Relaxed crystal structures

Cu2CdSnTe3S (Cm), relaxed in HSE06+D3:
{"group": "Cm", "cell": {"a": 8.46, "b": 8.525, "c": 7.21, "beta": 125.2}, "sites": [["Cu", "4b", 0, 0.2238, 0], ["Cd", "2a", 0.4688, 0, 0.4581], ["Sn", "2a", 0.0026, 0, 0.47], ["Te", "2a", 0.6063, 0, 0.1866], ["Te", "4b", 0.1314, 0.2493, 0.7583], ["S", "2a", 0.1018, 0, 0.2113]]}

CuCdGaS3 (Cm), relaxed in HSE06+D3:
{"group": "Cm", "cell": {"a": 12.749, "b": 3.81, "c": 5.505, "beta": 115.4}, "sites": [["Cu", "2a", 0, 0, 0], ["Cd", "2a", 0.3309, 0, 0.3168], ["Ga", "2a", 0.6579, 0, 0.6334], ["S", "2a", 0.151, 0, 0.8711], ["S", "2a", 0.5067, 0, 0.2318], ["S", "2a", 0.8297, 0, 0.6095]]}

Cu2CdSnSe3S (Cm), relaxed in HSE06+D3:
{"group": "Cm", "cell": {"a": 8.084, "b": 8.111, "c": 6.871, "beta": 125.74}, "sites": [["Cu", "4b", 0, 0.2362, 0], ["Cd", "2a", 0.4859, 0, 0.4788], ["Sn", "2a", 0.9978, 0, 0.4859], ["Se", "2a", 0.6127, 0, 0.2044], ["Se", "4b", 0.1336, 0.2447, 0.7651], ["S", "2a", 0.1012, 0, 0.219]]}

Cu2CdSiTe2S2 (C2), relaxed in HSE06+D3:
{"group": "C2", "cell": {"a": 12.14, "b": 5.736, "c": 5.714, "beta": 115.93}, "sites": [["Cu", "4c", 0.2495, 0, 0.3029], ["Cd", "2a", 0, 0.4882, 0], ["Si", "2b", 0, 0.0454, 0.5], ["Te", "4c", 0.1391, 0.791, 0.8607], ["S", "4c", 0.1233, 0.2401, 0.3983]]}

Cu2CdSiTe4 (I-42m), relaxed in HSE06+D3:
{"group": "I-42m", "cell": {"a": 6.055, "c": 11.677}, "sites": [["Cu", "4d", 0, 0.5, 0.25], ["Cd", "2a", 0, 0, 0], ["Si", "2b", 0, 0, 0.5], ["Te", "8i", 0.2293, 0.2293, 0.3667]]}

AgCuCdSiS4 (I-4), relaxed in HSE06+D3:
{"group": "I-4", "cell": {"a": 5.483, "c": 10.622}, "sites": [["Ag", "2a", 0, 0, 0], ["Cu", "2b", 0, 0, 0.5], ["Cd", "2c", 0, 0.5, 0.25], ["Si", "2d", 0, 0.5, 0.75], ["S", "8g", 0.2016, 0.2653, 0.6299]]}

Cu2CdSnTe4 (I-42m), relaxed in HSE06+D3:
{"group": "I-42m", "cell": {"a": 6.163, "c": 12.147}, "sites": [["Cu", "4d", 0, 0.5, 0.25], ["Cd", "2a", 0, 0, 0], ["Sn", "2b", 0, 0, 0.5], ["Te", "8i", 0.2469, 0.2469, 0.3598]]}

AgCuCdSiS4 (Pc), relaxed in HSE06+D3:
{"group": "Pn", "cell": {"a": 7.599, "b": 6.616, "c": 6.363, "beta": 90.34}, "sites": [["Ag", "2a", 0.25, 0.3278, 0], ["Cu", "2a", 0.7415, 0.3189, -0.0078], ["Cd", "2a", -0.0051, 0.853, -0.0159], ["Si", "2a", -0.0045, 0.1787, 0.4831], ["S", "2a", 0.2201, 0.3469, 0.3879], ["S", "2a", 0.7704, 0.3194, 0.3494], ["S", "2a", 0.9806, 0.1943, 0.8149], ["S", "2a", 0.0097, 0.8753, 0.3793]]}

CuCdGaS3 (Cc), relaxed in HSE06+D3:
{"group": "Cc", "cell": {"a": 6.603, "b": 11.68, "c": 6.549, "beta": 107.27}, "sites": [["Ga", "4a", 0, 0.0831, 0], ["Cd", "4a", -0.0125, 0.4061, -0.0061], ["Cu", "4a", -0.0035, 0.7551, -0.0164], ["S", "4a", 0.3561, 0.0935, 0.093], ["S", "4a", 0.3908, 0.418, 0.1297], ["S", "4a", 0.3555, 0.7308, 0.1219]]}
